Relaxed surfaces of VTa2Hf2AlC4 (P63/mmc)

Miller indices refer to the conventional cell with roughly a = 3.2 Å, c = 29.0 Å. A slab's termination, or an adsorbate's site, needn't be the most stable one. Unless it was free, the lattice is the bulk crystal's, which may come from another functional.

A (0001) slab with Al2 beyond the crystal's formula (Al6C16Hf8Ta8V4), relaxed in r2SCAN:
42
Lattice="3.1494 0 0 0 5.4684 0 0 0 44.4194" pbc="T T F"
Al 0 1.809 7.53
Al 1.575 4.543 7.53
Hf 1.575 0.895 9.818
Hf 0 3.629 9.818
C 1.575 2.72 11.117
C 0 5.454 11.117
Ta 0 1.808 12.399
Ta 1.575 4.542 12.399
C 1.575 0.896 13.679
C 0 3.63 13.679
V 1.575 2.732 14.876
V 0 5.466 14.876
C 0 1.838 16.021
C 1.575 4.573 16.021
Ta 1.575 0.928 17.292
Ta 0 3.662 17.292
C 0 0.015 18.597
C 1.575 2.749 18.597
Hf 0 1.841 19.873
Hf 1.575 4.575 19.873
Al 1.575 0.925 22.21
Al 0 3.659 22.21
Hf 0 1.841 24.546
Hf 1.575 4.575 24.546
C 0 0.015 25.822
C 1.575 2.749 25.822
Ta 1.575 0.928 27.128
Ta 0 3.662 27.128
C 0 1.838 28.398
C 1.575 4.573 28.398
V 1.575 2.732 29.543
V 0 5.466 29.543
C 1.575 0.896 30.74
C 0 3.63 30.74
Ta 0 1.808 32.021
Ta 1.575 4.542 32.021
C 1.575 2.72 33.302
C 0 5.454 33.302
Hf 1.575 0.895 34.602
Hf 0 3.629 34.602
Al 0 1.809 36.889
Al 1.575 4.543 36.889

A (0001) slab with V2 beyond the crystal's formula (Al4C16Hf8Ta8V6), relaxed in r2SCAN:
42
Lattice="3.1494 0 0 0 5.4684 0 0 0 44.4194" pbc="T T F"
V 1.575 2.711 7.713
V 0 5.445 7.713
C 1.575 0.9 8.581
C 0 3.634 8.581
Ta 0 1.813 9.959
Ta 1.575 4.547 9.959
C 1.575 2.725 11.249
C 0 5.459 11.249
Hf 1.575 0.903 12.497
Hf 0 3.637 12.497
Al 0 1.814 14.852
Al 1.575 4.548 14.852
Hf 1.575 0.899 17.185
Hf 0 3.634 17.185
C 1.575 2.723 18.468
C 0 5.458 18.468
Ta 0 1.811 19.767
Ta 1.575 4.545 19.767
C 1.575 0.899 21.041
C 0 3.633 21.041
V 0 0 22.21
V 1.575 2.734 22.21
C 0 1.835 23.379
C 1.575 4.57 23.379
Ta 1.575 0.923 24.652
Ta 0 3.657 24.652
C 0 0.011 25.951
C 1.575 2.745 25.951
Hf 0 1.835 27.234
Hf 1.575 4.569 27.234
Al 1.575 0.92 29.567
Al 0 3.654 29.567
Hf 0 1.831 31.923
Hf 1.575 4.565 31.923
C 0 0.01 33.171
C 1.575 2.744 33.171
Ta 1.575 0.921 34.461
Ta 0 3.655 34.461
C 0 1.834 35.838
C 1.575 4.569 35.838
V 0 0.023 36.707
V 1.575 2.757 36.707

A (0001) slab with Al2 beyond the crystal's formula (Al10C32Hf16Ta16V8, net moment 1.4 μB), relaxed in r2SCAN:
82
Lattice="3.1494 0 0 0 10.9368 0 0 0 44.4194" pbc="T T F"
Al 0 4.572 7.507
Al 1.575 6.857 7.496
Al 0 9.122 7.501
Hf 0 1.812 9.802
Hf 1.575 9.986 9.791
Hf 1.575 4.56 9.851
Hf 0 7.225 9.881
C 1.575 2.693 11.092
C 1.575 8.193 11.125
C 0 10.929 11.083
C 0 5.438 11.17
Ta 1.575 0.885 12.394
Ta 0 3.615 12.395
Ta 1.575 6.35 12.449
Ta 0 9.103 12.388
C 0 1.796 13.679
C 1.575 4.523 13.692
C 0 7.283 13.696
C 1.575 10.009 13.676
V 1.575 2.718 14.845
V 1.575 8.213 14.839
V 0 5.4 14.907
V 0 10.897 14.885
C 1.575 0.862 16.018
C 0 3.594 16.023
C 1.575 6.327 16.022
C 0 9.069 16.022
Ta 0 1.774 17.285
Ta 1.575 4.502 17.306
Ta 0 7.24 17.287
Ta 1.575 9.973 17.298
C 1.575 2.683 18.6
C 0 5.419 18.598
C 1.575 8.153 18.594
C 0 10.888 18.596
Hf 1.575 0.859 19.871
Hf 0 3.593 19.877
Hf 1.575 6.33 19.875
Hf 0 9.061 19.875
Al 0 1.774 22.21
Al 1.575 4.511 22.212
Al 0 7.242 22.21
Al 1.575 9.979 22.208
Hf 1.575 0.861 24.544
Hf 0 3.592 24.544
Hf 1.575 6.327 24.548
Hf 0 9.062 24.542
C 1.575 2.684 25.826
C 0 5.42 25.823
C 1.575 8.152 25.82
C 0 10.888 25.822
Ta 0 1.772 27.133
Ta 1.575 4.504 27.121
Ta 0 7.242 27.135
Ta 1.575 9.971 27.113
C 1.575 0.859 28.397
C 0 3.6 28.398
C 1.575 6.331 28.401
C 0 9.063 28.397
V 0 5.429 29.534
V 0 10.869 29.512
V 1.575 2.745 29.58
V 1.575 8.187 29.574
C 0 1.815 30.724
C 1.575 4.54 30.744
C 0 7.265 30.74
C 1.575 9.992 30.727
Ta 1.575 0.881 31.97
Ta 0 3.634 32.031
Ta 1.575 6.353 32.026
Ta 0 9.084 32.025
C 0 10.906 33.25
C 1.575 2.724 33.295
C 0 5.461 33.337
C 1.575 8.162 33.327
Hf 0 1.756 34.539
Hf 1.575 4.518 34.628
Hf 0 7.28 34.617
Hf 1.575 10.028 34.569
Al 1.575 1.389 36.923
Al 0 3.654 36.919
Al 0 10.04 36.913
